Relaxed point defects in Ti3GaC2 (P63/mmc)

Each is one defect in a periodic cell, named by the atoms that it adds and removes. Nearby atoms may have rearranged, and its site needn't be the most stable one. Unless it was free, the lattice is the bulk crystal's, which may come from another functional.

Cd in place of one C atom (C35CdGa18Ti54), relaxed in r2SCAN:
108
Lattice="-9.2351 0 0 4.6176 -7.9978 0 0 0 18.2496" pbc="T T T"
Ti -4.618 -7.996 -0.002
Ti -1.545 -7.994 0.014
Ti 1.545 -7.994 0.014
Ti -6.155 -5.333 -0.002
Ti -3.08 -5.333 -0.002
Ti 0 -5.332 0.011
Ti -4.618 -2.673 0.014
Ti -1.539 -2.666 0.011
Ti 1.539 -2.666 0.011
C -3.079 -7.109 1.293
C 0 -7.107 1.299
C 3.079 -7.109 1.293
C -4.618 -4.444 1.293
C -1.54 -4.444 1.296
C 1.54 -4.444 1.296
C -6.159 -1.778 1.299
C -3.077 -1.778 1.299
C 0 -1.776 1.296
Ti -4.618 -6.221 2.357
Ti -1.541 -6.219 2.364
Ti 1.541 -6.219 2.364
Ti -6.157 -3.557 2.364
Ti -3.079 -3.557 2.364
Ti 0 -3.555 2.364
Ti -7.698 -0.887 2.364
Ti -4.618 -0.889 2.362
Ti -1.537 -0.887 2.364
Ga -4.618 -7.984 4.547
Ga -6.145 -5.339 4.547
Ga -3.091 -5.339 4.547
Ga 0 -5.339 4.54
Ga -7.69 -2.662 4.54
Ga -4.618 -2.655 4.54
Ga -1.545 -2.662 4.54
Ga -6.147 -0.006 4.54
Ga -3.088 -0.006 4.54
Ti -1.525 -6.24 6.711
Ti 1.525 -6.24 6.711
Ti 0 -3.555 6.709
Ti -6.147 -3.532 6.711
Ti -3.088 -3.532 6.711
Ti -7.672 -0.891 6.711
Ti -4.618 -0.889 6.733
Ti -1.563 -0.891 6.711
Ti -4.618 -6.221 6.756
C -3.077 -7.11 7.809
C 0 -7.112 7.805
C 3.077 -7.11 7.809
C -4.618 -4.442 7.809
C -1.53 -4.438 7.782
C 1.53 -4.438 7.782
C -6.154 -1.776 7.805
C -3.081 -1.776 7.805
C 0 -1.788 7.782
Ti -2.953 -5.259 9.003
Ti 2.953 -5.259 9.003
Ti 0 -0.145 9.003
Ti 0 -5.337 9.102
Ti -7.692 -2.663 9.102
Ti -4.618 -2.658 9.097
Ti -1.544 -2.663 9.102
Ti -6.15 -0.004 9.097
Ti -3.085 -0.004 9.097
C -1.539 -6.22 10.394
C 1.539 -6.22 10.394
C -6.157 -3.555 10.394
C -3.078 -3.555 10.394
C 0 -3.555 10.405
C -7.697 -0.889 10.394
C -4.618 -0.889 10.382
C -1.538 -0.889 10.394
Cd -4.618 -6.221 10.758
Ti 0 -7.123 11.473
Ti -1.545 -4.447 11.468
Ti 1.545 -4.447 11.468
Ti -6.144 -1.77 11.473
Ti -3.091 -1.77 11.473
Ti 0 -1.77 11.468
Ti -2.718 -7.317 11.71
Ti 2.718 -7.317 11.71
Ti -4.618 -4.028 11.71
Ga -3.055 -5.319 13.709
Ga 0 -5.346 13.674
Ga 3.055 -5.319 13.709
Ga -7.684 -2.659 13.674
Ga -1.551 -2.659 13.674
Ga 0 -0.027 13.709
Ga -4.618 -2.517 13.801
Ga -6.028 -0.074 13.801
Ga -3.207 -0.074 13.801
Ti -3.074 -7.112 15.871
Ti 0 -7.11 15.929
Ti 3.074 -7.112 15.871
Ti -4.618 -4.438 15.871
Ti -1.533 -4.44 15.899
Ti 1.533 -4.44 15.899
Ti -6.156 -1.777 15.929
Ti -3.079 -1.777 15.929
Ti 0 -1.784 15.899
C -4.618 -6.221 16.941
C -1.545 -6.218 16.967
C 1.545 -6.218 16.967
C -6.156 -3.561 16.967
C -3.079 -3.561 16.967
C 0 -3.555 16.968
C -7.701 -0.885 16.967
C -4.618 -0.889 16.998
C -1.534 -0.885 16.967

Sn in place of one Ti atom (C36Ga18SnTi53), relaxed in r2SCAN:
108
Lattice="-9.2351 0 0 4.6176 -7.9978 0 0 0 18.2496" pbc="T T T"
C -3.039 -7.132 1.26
C 0 -7.114 1.271
C 3.039 -7.132 1.26
C -4.618 -4.398 1.26
C -1.547 -4.448 1.282
C 1.547 -4.448 1.282
C -6.153 -1.775 1.271
C -3.083 -1.775 1.271
C 0 -1.768 1.282
Ti -1.534 -6.232 2.339
Ti 1.534 -6.232 2.339
Ti -6.149 -3.545 2.339
Ti -3.086 -3.545 2.339
Ti -7.684 -0.887 2.339
Ti -1.552 -0.887 2.339
Ti 0 -3.555 2.35
Ti -4.618 -0.889 2.352
Sn -4.618 -6.221 2.703
Ga 0 -5.356 4.558
Ga -2.811 -5.178 4.635
Ga 2.811 -5.178 4.635
Ga -7.675 -2.654 4.558
Ga -1.56 -2.654 4.558
Ga -4.618 -2.639 4.564
Ga 0 -0.308 4.635
Ga -6.133 -0.014 4.564
Ga -3.102 -0.014 4.564
Ti -4.618 -6.221 6.758
Ti -1.528 -6.226 6.776
Ti 1.528 -6.226 6.776
Ti 0 -3.555 6.753
Ti -6.157 -3.542 6.776
Ti -3.078 -3.542 6.776
Ti -7.686 -0.895 6.776
Ti -4.618 -0.889 6.765
Ti -1.549 -0.895 6.776
C -3.083 -7.107 7.83
C 3.083 -7.107 7.83
C -4.618 -4.449 7.83
C -1.536 -4.441 7.844
C 1.536 -4.441 7.844
C 0 -1.781 7.844
C 0 -7.114 7.851
C -6.152 -1.775 7.851
C -3.083 -1.775 7.851
Ti -3.078 -5.332 9.127
Ti 0 -5.328 9.131
Ti 3.078 -5.332 9.127
Ti -4.618 -2.665 9.133
Ti -1.536 -2.668 9.131
Ti 1.536 -2.668 9.131
Ti -6.156 0 9.133
Ti -3.079 0 9.133
Ti 0 -0.001 9.127
C -4.618 -6.221 10.42
C -1.54 -6.22 10.423
C 1.54 -6.22 10.423
C -6.157 -3.555 10.423
C -3.078 -3.555 10.423
C 0 -3.555 10.424
C -7.697 -0.888 10.423
C -4.618 -0.889 10.426
C -1.539 -0.888 10.423
Ti -3.08 -7.109 11.49
Ti 0 -7.108 11.491
Ti 3.08 -7.109 11.49
Ti -4.618 -4.445 11.49
Ti -1.54 -4.443 11.492
Ti 1.54 -4.443 11.492
Ti -6.157 -1.778 11.491
Ti -3.078 -1.778 11.491
Ti 0 -1.777 11.492
Ga -1.543 -7.996 13.68
Ga 1.543 -7.996 13.68
Ga 4.618 -7.997 13.683
Ga -3.079 -5.332 13.683
Ga 0 -5.332 13.683
Ga 3.079 -5.332 13.683
Ga -4.618 -2.67 13.68
Ga -1.54 -2.666 13.683
Ga 1.54 -2.666 13.683
Ti -3.08 -7.108 15.871
Ti 0 -7.108 15.863
Ti 3.08 -7.108 15.871
Ti -4.618 -4.445 15.871
Ti -1.539 -4.443 15.875
Ti 1.539 -4.443 15.875
Ti -6.158 -1.778 15.863
Ti -3.077 -1.778 15.863
Ti 0 -1.777 15.875
C -1.539 -6.22 16.94
C 1.539 -6.22 16.94
C -6.158 -3.555 16.94
C -3.078 -3.555 16.94
C 0 -3.555 16.946
C -7.697 -0.889 16.94
C -4.618 -0.889 16.939
C -1.538 -0.889 16.94
C -4.618 -6.221 16.963
Ti -4.618 -7.985 18.243
Ti -6.146 -5.338 18.243
Ti -3.089 -5.338 18.243
Ti 0 -5.334 18.23
Ti -7.694 -2.665 18.23
Ti -4.618 -2.66 18.224
Ti -1.541 -2.665 18.23
Ti -6.151 -0.003 18.224
Ti -3.084 -0.003 18.224

Sn in place of one Ga atom (C36Ga17SnTi54), relaxed in r2SCAN:
108
Lattice="-9.2351 0 0 4.6176 -7.9978 0 0 0 18.2496" pbc="T T T"
C -3.075 -7.107 1.285
C 0.003 -7.106 1.286
C 3.08 -7.107 1.285
C -4.615 -4.436 1.274
C -1.535 -4.442 1.286
C 1.541 -4.442 1.286
C -6.149 -1.779 1.274
C -3.081 -1.779 1.274
C 0.003 -1.777 1.285
Ti -4.615 -6.197 2.338
Ti -7.674 -0.898 2.338
Ti -1.555 -0.898 2.338
Ti -1.535 -6.218 2.359
Ti 1.541 -6.218 2.359
Ti -6.152 -3.552 2.352
Ti -3.077 -3.552 2.352
Ti 0.003 -3.555 2.359
Ti -4.615 -0.889 2.352
Sn -4.616 -7.997 4.563
Ga -6.175 -5.28 4.563
Ga -3.055 -5.28 4.563
Ga 0.003 -5.33 4.563
Ga -7.66 -2.708 4.563
Ga -4.615 -2.665 4.563
Ga -1.57 -2.709 4.563
Ga -6.1 -0.005 4.563
Ga -3.131 -0.006 4.563
Ti -4.616 -6.198 6.788
Ti -1.536 -6.219 6.767
Ti 1.54 -6.219 6.767
Ti -6.153 -3.553 6.775
Ti -3.078 -3.553 6.775
Ti 0.002 -3.555 6.767
Ti -7.676 -0.899 6.789
Ti -4.616 -0.89 6.775
Ti -1.556 -0.899 6.788
C -3.076 -7.108 7.841
C 0.002 -7.107 7.84
C 3.079 -7.108 7.842
C -1.536 -4.443 7.84
C 1.54 -4.443 7.84
C 0.002 -1.777 7.842
C -4.616 -4.436 7.852
C -6.15 -1.779 7.852
C -3.082 -1.779 7.852
Ti -4.616 -7.997 9.135
Ti -1.535 -7.995 9.138
Ti 1.539 -7.995 9.138
Ti -3.074 -5.33 9.138
Ti 0.002 -5.331 9.133
Ti 3.077 -5.33 9.138
Ti -4.616 -2.665 9.139
Ti -1.537 -2.668 9.138
Ti 1.54 -2.668 9.138
C -4.616 -6.219 10.427
C -1.537 -6.219 10.427
C 1.541 -6.219 10.427
C -6.156 -3.554 10.429
C -3.076 -3.554 10.429
C 0.002 -3.554 10.427
C -7.694 -0.888 10.427
C -4.616 -0.887 10.429
C -1.537 -0.888 10.427
Ti -3.077 -7.108 11.496
Ti 0.002 -7.107 11.497
Ti 3.08 -7.108 11.496
Ti -4.616 -4.443 11.497
Ti -1.536 -4.443 11.497
Ti 1.54 -4.443 11.497
Ti -6.155 -1.776 11.497
Ti -3.076 -1.776 11.497
Ti 0.002 -1.776 11.496
Ga -4.615 -7.997 13.688
Ga -1.538 -7.995 13.688
Ga 1.542 -7.995 13.688
Ga -6.155 -5.332 13.688
Ga -3.075 -5.332 13.688
Ga 0.002 -5.331 13.688
Ga -7.695 -2.665 13.688
Ga -4.615 -2.665 13.688
Ga -1.535 -2.665 13.688
Ti -3.076 -7.108 15.88
Ti 0.003 -7.106 15.879
Ti 3.081 -7.108 15.88
Ti -4.615 -4.442 15.879
Ti -1.535 -4.442 15.879
Ti 1.541 -4.442 15.879
Ti -6.154 -1.775 15.879
Ti -3.075 -1.775 15.879
Ti 0.003 -1.776 15.88
C -4.615 -6.219 16.949
C -1.536 -6.219 16.95
C 1.542 -6.219 16.95
C -6.155 -3.554 16.947
C -3.075 -3.554 16.947
C 0.003 -3.553 16.95
C -7.693 -0.887 16.949
C -4.615 -0.886 16.947
C -1.536 -0.887 16.949
Ti -4.615 -7.996 18.241
Ti -1.534 -7.994 18.238
Ti 1.54 -7.994 18.238
Ti -6.157 -5.33 18.238
Ti -3.073 -5.33 18.238
Ti 0.003 -5.33 18.243
Ti -7.694 -2.667 18.238
Ti -4.615 -2.664 18.236
Ti -1.536 -2.667 18.238

Sn in place of one C atom (C35Ga18SnTi54), relaxed in r2SCAN:
108
Lattice="-9.2351 0 0 4.6176 -7.9978 0 0 0 18.2496" pbc="T T T"
Ti -4.618 -7.995 0.001
Ti -1.544 -7.995 0.015
Ti 1.544 -7.995 0.015
Ti -6.154 -5.333 0.001
Ti -3.081 -5.333 0.001
Ti 0 -5.332 0.017
Ti -4.618 -2.671 0.015
Ti -1.539 -2.666 0.017
Ti 1.539 -2.666 0.017
C -3.079 -7.109 1.296
C 0 -7.108 1.302
C 3.079 -7.109 1.296
C -4.618 -4.444 1.296
C -1.54 -4.444 1.3
C 1.54 -4.444 1.3
C -6.158 -1.778 1.302
C -3.077 -1.778 1.302
C 0 -1.776 1.3
Ti -4.618 -6.221 2.359
Ti -1.542 -6.22 2.367
Ti 1.542 -6.22 2.367
Ti -6.156 -3.557 2.367
Ti -3.079 -3.557 2.367
Ti 0 -3.555 2.369
Ti -7.697 -0.887 2.367
Ti -4.618 -0.889 2.366
Ti -1.538 -0.887 2.367
Ga -4.618 -7.984 4.55
Ga -6.144 -5.339 4.55
Ga -3.091 -5.339 4.55
Ga 0 -5.337 4.538
Ga -7.691 -2.663 4.538
Ga -4.618 -2.655 4.542
Ga -1.544 -2.663 4.538
Ga -6.147 -0.006 4.542
Ga -3.088 -0.006 4.542
Ti -1.527 -6.237 6.712
Ti 1.527 -6.237 6.712
Ti 0 -3.555 6.695
Ti -6.149 -3.536 6.712
Ti -3.087 -3.536 6.712
Ti -7.676 -0.891 6.712
Ti -4.618 -0.889 6.729
Ti -1.559 -0.891 6.712
Ti -4.618 -6.221 6.762
C -3.069 -7.115 7.8
C 0 -7.114 7.803
C 3.069 -7.115 7.8
C -4.618 -4.432 7.8
C -1.523 -4.434 7.771
C 1.523 -4.434 7.771
C -6.153 -1.775 7.803
C -3.082 -1.775 7.803
C 0 -1.797 7.771
Ti -2.939 -5.251 9.015
Ti 2.939 -5.251 9.015
Ti 0 -0.161 9.015
Ti 0 -5.339 9.099
Ti -7.69 -2.662 9.099
Ti -1.545 -2.662 9.099
Ti -4.618 -2.649 9.096
Ti -6.142 -0.009 9.096
Ti -3.093 -0.009 9.096
C -1.513 -6.222 10.399
C 1.513 -6.222 10.399
C 0 -3.555 10.4
C -6.169 -3.531 10.399
C -3.066 -3.531 10.399
C -7.682 -0.911 10.399
C -4.618 -0.889 10.385
C -1.553 -0.911 10.399
Sn -4.618 -6.221 10.626
Ti 0 -7.119 11.477
Ti -1.532 -4.439 11.471
Ti 1.532 -4.439 11.471
Ti -6.148 -1.772 11.477
Ti -3.087 -1.772 11.477
Ti 0 -1.785 11.471
Ti -2.763 -7.292 11.687
Ti 2.763 -7.292 11.687
Ti -4.618 -4.079 11.687
Ga -3.017 -5.297 13.717
Ga 0 -5.33 13.686
Ga 3.017 -5.297 13.717
Ga -1.538 -2.667 13.686
Ga 1.538 -2.667 13.686
Ga 0 -0.07 13.717
Ga -4.618 -2.517 13.785
Ga -6.028 -0.074 13.785
Ga -3.207 -0.074 13.785
Ti -3.073 -7.112 15.875
Ti 0 -7.107 15.928
Ti 3.073 -7.112 15.875
Ti -4.618 -4.437 15.875
Ti -1.531 -4.439 15.911
Ti 1.531 -4.439 15.911
Ti -6.158 -1.778 15.928
Ti -3.077 -1.778 15.928
Ti 0 -1.786 15.911
C -4.618 -6.221 16.942
C -1.545 -6.219 16.971
C 1.545 -6.219 16.971
C -6.155 -3.56 16.971
C -3.08 -3.56 16.971
C 0 -3.555 16.981
C -7.7 -0.884 16.971
C -4.618 -0.889 16.995
C -1.535 -0.884 16.971

Pd in place of one Ti atom (C36Ga18PdTi53), relaxed in r2SCAN:
108
Lattice="-9.2351 0 0 4.6176 -7.9978 0 0 0 18.2496" pbc="T T T"
Ti -4.618 -7.982 0.012
Ti -6.143 -5.34 0.012
Ti -3.092 -5.34 0.012
C -3.046 -7.128 1.28
C 0 -7.112 1.289
C 3.046 -7.128 1.28
C -1.553 -4.451 1.293
C 1.553 -4.451 1.293
C -4.618 -4.406 1.28
C -6.154 -1.776 1.289
C -3.081 -1.776 1.289
C 0 -1.761 1.293
Ti -1.545 -6.228 2.36
Ti 1.545 -6.228 2.36
Ti -6.147 -3.556 2.36
Ti -3.088 -3.556 2.36
Ti 0 -3.555 2.353
Ti -7.692 -0.88 2.36
Ti -4.618 -0.889 2.355
Ti -1.543 -0.88 2.36
Pd -4.618 -6.221 2.563
Ga -3.074 -5.33 4.583
Ga 0 -5.318 4.555
Ga 3.074 -5.33 4.583
Ga -1.527 -2.673 4.555
Ga 1.527 -2.673 4.555
Ga -4.618 -2.645 4.567
Ga -6.139 -0.01 4.567
Ga -3.096 -0.01 4.567
Ga 0 -0.004 4.583
Ti -4.618 -6.221 6.784
Ti -1.538 -6.225 6.756
Ti 1.538 -6.225 6.756
Ti -6.153 -3.551 6.756
Ti -3.082 -3.551 6.756
Ti 0 -3.555 6.766
Ti -7.692 -0.887 6.756
Ti -4.618 -0.889 6.762
Ti -1.544 -0.887 6.756
C -3.076 -7.111 7.837
C 0 -7.109 7.832
C 3.076 -7.111 7.837
C -4.618 -4.44 7.837
C -1.541 -4.444 7.83
C 1.541 -4.444 7.83
C -6.157 -1.778 7.832
C -3.078 -1.778 7.832
C 0 -1.775 7.83
Ti -3.076 -5.331 9.125
Ti 0 -5.332 9.123
Ti 3.076 -5.331 9.125
Ti -4.618 -2.665 9.124
Ti -1.539 -2.666 9.123
Ti 1.539 -2.666 9.123
Ti -6.156 -0.001 9.124
Ti -3.08 -0.001 9.124
Ti 0 -0.002 9.125
C -4.618 -6.221 10.421
C -1.539 -6.22 10.418
C 1.539 -6.22 10.418
C -6.157 -3.555 10.418
C -3.078 -3.555 10.418
C 0 -3.555 10.418
C -7.696 -0.889 10.418
C -4.618 -0.889 10.419
C -1.539 -0.889 10.418
Ti -3.078 -7.11 11.489
Ti 0 -7.11 11.487
Ti 3.078 -7.11 11.489
Ti -4.618 -4.443 11.489
Ti -1.539 -4.443 11.487
Ti 1.539 -4.443 11.487
Ti -6.156 -1.777 11.487
Ti -3.079 -1.777 11.487
Ti 0 -1.778 11.487
Ga -3.079 -5.332 13.686
Ga 0 -5.336 13.685
Ga 3.079 -5.332 13.686
Ga -7.692 -2.664 13.685
Ga -4.618 -2.663 13.683
Ga -1.543 -2.664 13.685
Ga -6.154 -0.001 13.683
Ga -3.081 -0.001 13.683
Ga 0 0 13.686
Ti -3.08 -7.108 15.875
Ti 0 -7.106 15.871
Ti 3.08 -7.108 15.875
Ti -4.618 -4.446 15.875
Ti -1.54 -4.444 15.882
Ti 1.54 -4.444 15.882
Ti -6.16 -1.779 15.871
Ti -3.075 -1.779 15.871
Ti 0 -1.777 15.882
C -1.541 -6.22 16.949
C 1.541 -6.22 16.949
C -6.156 -3.557 16.949
C -3.079 -3.557 16.949
C -7.698 -0.887 16.949
C -1.537 -0.887 16.949
C -4.618 -6.221 16.977
C 0 -3.555 16.957
C -4.618 -0.889 16.961
Ti 0 -5.33 18.241
Ti -4.618 -2.665 18.236
Ti -1.538 -2.667 18.241
Ti 1.538 -2.667 18.241
Ti -6.156 0 18.236
Ti -3.079 0 18.236

Pd in place of one Ga atom (C36Ga17PdTi54, net moment 0.8 μB), relaxed in r2SCAN:
108
Lattice="-9.2351 0 0 4.6176 -7.9978 0 0 0 18.2496" pbc="T T T"
Ti -4.614 -2.664 0.008
C -3.074 -7.107 1.281
C 0.003 -7.109 1.293
C 3.08 -7.107 1.281
C -4.615 -4.44 1.3
C -1.537 -4.441 1.293
C 1.543 -4.441 1.294
C -6.153 -1.776 1.3
C -3.077 -1.776 1.3
C 0.003 -1.777 1.281
Ti -4.615 -6.223 2.345
Ti -7.697 -0.885 2.345
Ti -1.533 -0.885 2.345
Ti -1.537 -6.219 2.356
Ti 1.543 -6.22 2.356
Ti -6.161 -3.557 2.376
Ti -3.068 -3.557 2.376
Ti 0.003 -3.552 2.356
Ti -4.614 -0.878 2.376
Ga -1.632 -7.972 4.563
Ga 1.636 -7.973 4.563
Pd 4.618 -7.997 4.563
Ga -3.102 -5.426 4.563
Ga 3.109 -5.428 4.563
Ga 0.002 -5.331 4.563
Ga -4.615 -2.664 4.563
Ga -1.469 -2.594 4.563
Ga 1.471 -2.591 4.563
Ti -4.616 -6.224 6.781
Ti -1.539 -6.22 6.771
Ti 1.542 -6.22 6.771
Ti -6.162 -3.558 6.751
Ti -3.069 -3.558 6.751
Ti 0.002 -3.552 6.771
Ti -7.698 -0.885 6.781
Ti -4.616 -0.879 6.751
Ti -1.534 -0.886 6.781
C -3.075 -7.108 7.846
C 0.002 -7.109 7.833
C 3.079 -7.108 7.845
C -4.616 -4.441 7.826
C -1.538 -4.442 7.833
C 1.542 -4.442 7.833
C -6.154 -1.777 7.826
C -3.078 -1.777 7.826
C 0.002 -1.778 7.845
Ti -4.616 -7.997 9.137
Ti -6.156 -5.328 9.13
Ti -3.076 -5.328 9.13
Ti 0.002 -5.331 9.13
Ti -7.692 -2.668 9.13
Ti -4.616 -2.665 9.119
Ti -1.54 -2.668 9.13
Ti -6.152 0 9.13
Ti -3.08 0 9.13
C -4.616 -6.218 10.424
C -1.538 -6.22 10.422
C 1.541 -6.22 10.422
C -6.155 -3.553 10.42
C -3.077 -3.553 10.42
C 0.002 -3.553 10.422
C -7.693 -0.888 10.424
C -4.616 -0.888 10.42
C -1.538 -0.888 10.424
Ti -3.076 -7.108 11.493
Ti 0.002 -7.108 11.491
Ti 3.079 -7.108 11.493
Ti -4.616 -4.441 11.49
Ti -1.537 -4.442 11.491
Ti 1.541 -4.442 11.491
Ti -6.154 -1.777 11.49
Ti -3.078 -1.777 11.49
Ti 0.002 -1.777 11.493
Ga -4.615 -7.996 13.688
Ga -6.153 -5.326 13.688
Ga -3.078 -5.327 13.688
Ga 0.002 -5.331 13.688
Ga -7.689 -2.665 13.688
Ga -4.615 -2.665 13.688
Ga -1.541 -2.665 13.688
Ga -6.152 -0.002 13.688
Ga -3.079 -0.002 13.688
Ti -3.075 -7.107 15.883
Ti 0.003 -7.107 15.885
Ti 3.08 -7.107 15.883
Ti -4.614 -4.44 15.886
Ti -1.536 -4.442 15.885
Ti 1.542 -4.442 15.885
Ti -6.152 -1.776 15.886
Ti -3.077 -1.776 15.886
Ti 0.003 -1.777 15.883
C -4.615 -6.218 16.952
C -1.536 -6.219 16.954
C 1.542 -6.219 16.954
C -6.153 -3.553 16.956
C -3.076 -3.553 16.956
C 0.003 -3.553 16.954
C -7.692 -0.888 16.952
C -4.615 -0.888 16.956
C -1.537 -0.887 16.952
Ti -4.615 -7.996 18.239
Ti -1.533 -7.997 18.246
Ti 1.539 -7.997 18.246
Ti -6.155 -5.327 18.246
Ti -3.074 -5.327 18.246
Ti 0.003 -5.33 18.246
Ti -7.691 -2.667 18.246
Ti -1.538 -2.667 18.246

Pd in place of one C atom (C35Ga18PdTi54), relaxed in r2SCAN:
108
Lattice="-9.2351 0 0 4.6176 -7.9978 0 0 0 18.2496" pbc="T T T"
Ti -1.539 -7.995 0.009
Ti 1.544 -7.995 0.009
Ti 0.003 -5.329 -0.001
Ti -7.694 -2.665 -0.001
Ti -4.615 -2.668 0.009
Ti -1.536 -2.665 -0.001
C -3.076 -7.108 1.29
C 0.003 -7.107 1.296
C 3.081 -7.108 1.29
C -4.615 -4.442 1.29
C -1.536 -4.442 1.288
C 1.542 -4.442 1.288
C -6.155 -1.777 1.296
C -3.075 -1.777 1.296
C 0.003 -1.776 1.288
Ti -4.615 -6.219 2.355
Ti -1.538 -6.217 2.36
Ti 1.543 -6.217 2.36
Ti -6.156 -3.556 2.36
Ti -3.074 -3.556 2.36
Ti 0.002 -3.553 2.357
Ti -7.696 -0.887 2.36
Ti -4.615 -0.887 2.366
Ti -1.534 -0.887 2.36
Ga -1.548 -7.99 4.543
Ga 1.553 -7.99 4.543
Ga 0.002 -5.328 4.55
Ga -4.615 -2.678 4.543
Ga -1.535 -2.666 4.55
Ga 1.54 -2.666 4.55
Ga -4.615 -7.981 4.552
Ga -6.141 -5.339 4.552
Ga -3.09 -5.339 4.552
Ti -1.539 -6.224 6.731
Ti 1.543 -6.224 6.731
Ti -6.15 -3.552 6.731
Ti -3.081 -3.552 6.731
Ti 0.002 -3.553 6.742
Ti -7.69 -0.884 6.731
Ti -4.615 -0.887 6.709
Ti -1.541 -0.884 6.731
Ti -4.615 -6.219 6.775
C -3.083 -7.104 7.836
C 0.002 -7.108 7.789
C 3.088 -7.104 7.836
C -4.615 -4.45 7.836
C -1.548 -4.448 7.81
C 1.552 -4.448 7.81
C -6.155 -1.776 7.789
C -3.076 -1.776 7.789
C 0.002 -1.764 7.81
Ti -3.026 -5.302 9.104
Ti 0.002 -5.324 9.093
Ti 3.03 -5.302 9.104
Ti -1.531 -2.668 9.093
Ti 1.536 -2.668 9.094
Ti -4.615 -2.642 9.065
Ti 0.002 -0.057 9.104
Ti -6.135 -0.01 9.065
Ti -3.096 -0.01 9.065
C -1.514 -6.21 10.365
C 1.518 -6.21 10.365
C 0.002 -3.553 10.397
C -6.174 -3.538 10.365
C -3.057 -3.538 10.365
C -7.69 -0.912 10.365
C -4.616 -0.887 10.369
C -1.541 -0.912 10.365
Ti 0.002 -7.104 11.446
Ti -6.158 -1.778 11.446
Ti -3.073 -1.778 11.446
Pd -4.616 -6.219 11.522
Ti -1.535 -4.441 11.469
Ti 1.54 -4.441 11.469
Ti 0.002 -1.778 11.469
Ti -2.679 -7.338 11.578
Ti 2.683 -7.338 11.578
Ti -4.615 -3.983 11.578
Ga 0.002 -5.357 13.659
Ga -3.07 -5.327 13.683
Ga 3.074 -5.327 13.682
Ga -7.67 -2.651 13.659
Ga -1.56 -2.652 13.659
Ga 0.002 -0.006 13.682
Ga -4.615 -2.548 13.766
Ga -6.053 -0.057 13.766
Ga -3.177 -0.057 13.767
Ti -3.073 -7.109 15.884
Ti 0.003 -7.113 15.914
Ti 3.078 -7.109 15.884
Ti -4.615 -4.438 15.884
Ti -1.537 -4.442 15.88
Ti 1.542 -4.442 15.88
Ti -6.149 -1.773 15.914
Ti -3.081 -1.773 15.914
Ti 0.003 -1.775 15.88
C -4.615 -6.219 16.948
C 0.003 -3.553 16.945
C -1.54 -6.215 16.957
C 1.545 -6.215 16.957
C -6.156 -3.558 16.957
C -3.074 -3.558 16.957
C -7.699 -0.886 16.957
C -4.615 -0.887 16.988
C -1.531 -0.886 16.957
Ti -4.615 -7.997 18.246
Ti -6.154 -5.33 18.246
Ti -3.076 -5.33 18.246

Ir in place of one Ti atom (C36Ga18IrTi53), relaxed in r2SCAN:
108
Lattice="-9.2351 0 0 4.6176 -7.9978 0 0 0 18.2496" pbc="T T T"
Ti -4.618 -7.989 0.015
Ti -1.552 -7.991 0.012
Ti 1.552 -7.991 0.012
Ti -6.149 -5.336 0.015
Ti -3.086 -5.336 0.015
Ti 0 -5.326 0.004
Ti -4.618 -2.681 0.012
Ti -1.534 -2.669 0.004
Ti 1.534 -2.669 0.004
C -3.057 -7.122 1.283
C 0 -7.109 1.301
C 3.057 -7.122 1.283
C -1.551 -4.45 1.296
C 1.551 -4.45 1.296
C -4.618 -4.418 1.283
C -6.157 -1.777 1.301
C -3.078 -1.777 1.301
C 0 -1.763 1.296
Ir -4.618 -6.221 2.431
Ti -1.547 -6.22 2.376
Ti 1.547 -6.22 2.376
Ti -6.153 -3.561 2.376
Ti -3.082 -3.561 2.376
Ti 0 -3.555 2.365
Ti -7.7 -0.883 2.376
Ti -4.618 -0.889 2.361
Ti -1.535 -0.883 2.376
Ga -4.618 -7.947 4.543
Ga -6.113 -5.357 4.543
Ga -3.122 -5.357 4.543
Ga 0 -5.318 4.558
Ga -1.527 -2.673 4.558
Ga 1.527 -2.673 4.558
Ga -4.618 -2.63 4.568
Ga -6.125 -0.018 4.568
Ga -3.11 -0.018 4.568
Ti -1.541 -6.226 6.745
Ti 1.541 -6.226 6.745
Ti -6.152 -3.553 6.745
Ti -3.083 -3.553 6.745
Ti -7.692 -0.885 6.745
Ti -1.543 -0.885 6.745
Ti -4.618 -6.221 6.788
Ti 0 -3.555 6.761
Ti -4.618 -0.889 6.762
C -3.075 -7.111 7.833
C 0 -7.107 7.825
C 3.075 -7.111 7.833
C -4.618 -4.44 7.833
C -1.542 -4.445 7.82
C 1.542 -4.445 7.82
C -6.159 -1.778 7.825
C -3.076 -1.778 7.825
C 0 -1.774 7.82
Ti -3.076 -5.33 9.121
Ti 0 -5.332 9.116
Ti 3.076 -5.33 9.121
Ti -4.618 -2.665 9.119
Ti -1.539 -2.666 9.116
Ti 1.539 -2.666 9.116
Ti -6.156 0 9.119
Ti -3.079 0 9.119
Ti 0 -0.003 9.121
C -4.618 -6.221 10.419
C -1.539 -6.22 10.414
C 1.539 -6.22 10.414
C -6.157 -3.555 10.414
C -3.078 -3.555 10.414
C 0 -3.555 10.414
C -7.696 -0.889 10.414
C -4.618 -0.889 10.415
C -1.539 -0.889 10.414
Ti -3.077 -7.11 11.487
Ti 0 -7.11 11.484
Ti 3.077 -7.11 11.487
Ti -4.618 -4.442 11.487
Ti -1.539 -4.443 11.484
Ti 1.539 -4.443 11.484
Ti -6.156 -1.777 11.484
Ti -3.079 -1.777 11.484
Ti 0 -1.778 11.484
Ga -3.079 -5.332 13.688
Ga 0 -5.34 13.688
Ga 3.079 -5.332 13.688
Ga -7.689 -2.662 13.688
Ga -4.618 -2.659 13.688
Ga -1.546 -2.662 13.688
Ga -6.151 -0.003 13.688
Ga -3.084 -0.003 13.688
Ga 0 0.001 13.688
Ti -3.081 -7.108 15.882
Ti 0 -7.11 15.89
Ti 3.081 -7.108 15.882
Ti -4.618 -4.446 15.882
Ti -1.541 -4.444 15.887
Ti 1.541 -4.444 15.887
Ti -6.156 -1.777 15.89
Ti -3.079 -1.777 15.89
Ti 0 -1.775 15.887
C -4.618 -6.221 16.972
C -1.54 -6.217 16.957
C 1.54 -6.217 16.957
C -6.159 -3.557 16.957
C -3.076 -3.557 16.957
C 0 -3.555 16.963
C -7.699 -0.889 16.957
C -4.618 -0.889 16.973
C -1.536 -0.889 16.957
